Relaxed crystal structures

CoTcO3 (P1), relaxed in r2SCAN:
{"group": "P1", "cell": {"a": 5.507, "b": 5.502, "c": 10.939, "alpha": 55.75, "beta": 55.83, "gamma": 55.65}, "sites": [["Co", "1a", 0.144, 0.144, 0.072], ["Co", "1a", 0.6474, 0.6357, 0.3301], ["Co", "1a", 0.3653, 0.3657, 0.6827], ["Co", "1a", 0.6458, 0.6551, 0.8198], ["Tc", "1a", 0.3486, 0.3498, 0.1714], ["Tc", "1a", 0.8578, 0.8532, 0.4179], ["Tc", "1a", 0.1575, 0.1612, 0.5832], ["Tc", "1a", 0.8388, 0.8446, 0.9312], ["O", "1a", 0.5792, 0.9483, 0.1256], ["O", "1a", 0.2429, 0.5711, 0.977], ["O", "1a", 0.9598, 0.2381, 0.2865], ["O", "1a", 0.4429, 0.0763, 0.3768], ["O", "1a", 0.7659, 0.4493, 0.5302], ["O", "1a", 0.0797, 0.7363, 0.2247], ["O", "1a", 0.5696, 0.9522, 0.6158], ["O", "1a", 0.2396, 0.5691, 0.4761], ["O", "1a", 0.9431, 0.2408, 0.7858], ["O", "1a", 0.4562, 0.0553, 0.8773], ["O", "1a", 0.738, 0.4489, 0.041], ["O", "1a", 0.0624, 0.7659, 0.724]]}

CoTcO3 (C2/c), relaxed in r2SCAN:
{"group": "C2/c", "cell": {"a": 4.757, "b": 8.899, "c": 9.897, "beta": 90.91}, "sites": [["Co", "8f", 0.0012, 0.1585, 0.0335], ["Tc", "4e", 0, 0.4824, 0.25], ["Tc", "4e", 0, 0.8306, 0.25], ["O", "8f", 0.168, 0.3424, 0.8528], ["O", "8f", 0.1702, 0.0192, 0.8787], ["O", "8f", 0.1807, 0.3305, 0.3803]]}

Co2FeO4 (Imma), relaxed in r2SCAN:
{"group": "Imma", "cell": {"a": 5.728, "b": 5.767, "c": 8.303}, "sites": [["Fe", "4e", 0, 0.25, 0.1352], ["Co", "4b", 0, 0, 0.5], ["Co", "4d", 0.25, 0.25, 0.75], ["O", "8h", 0, 0.9912, 0.2697], ["O", "8i", 0.2749, 0.25, -0.0013]]}

Co2Fe3O6 (C2/m), relaxed in r2SCAN:
{"group": "C2/m", "cell": {"a": 5.25, "b": 8.878, "c": 5.083, "beta": 110.83}, "sites": [["Fe", "4g", 0, 0.1705, 0], ["Fe", "2c", 0, 0, 0.5], ["Co", "4h", 0, 0.343, 0.5], ["O", "4i", 0.2261, 0, 0.2523], ["O", "8j", 0.2649, 0.323, 0.2544]]}

CoTcO3 (R3), relaxed in r2SCAN:
{"group": "R3", "cell": {"a": 5.095, "c": 28.316}, "sites": [["Tc", "3a", 0, 0, 0.077], ["Tc", "3a", 0, 0, 0.1756], ["Co", "3a", 0, 0, 0.331], ["Co", "3a", 0, 0, 0.4274], ["Tc", "3a", 0, 0, 0.5827], ["Co", "3a", 0, 0, 0.6844], ["Co", "3a", 0, 0, 0.8223], ["Tc", "3a", 0, 0, 0.9273], ["O", "9b", 0.6981, -0.0056, 0.1294], ["O", "9b", 0.3188, 0.011, 0.3784], ["O", "9b", 0.6838, 0.995, 0.6272], ["O", "9b", 0.3185, 0.0006, 0.8798]]}
